Relaxed crystal structures

SrHo2Al2O7 (I4/mmm), relaxed in r2SCAN:
{"group": "I4/mmm", "cell": {"a": 3.685, "c": 19.38}, "sites": [["Sr", "2a", 0, 0, 0], ["Ho", "4e", 0, 0, 0.1818], ["Al", "4e", 0, 0, 0.4029], ["O", "2b", 0, 0, 0.5], ["O", "4e", 0, 0, 0.2948], ["O", "8g", 0, 0.5, 0.1065]]}
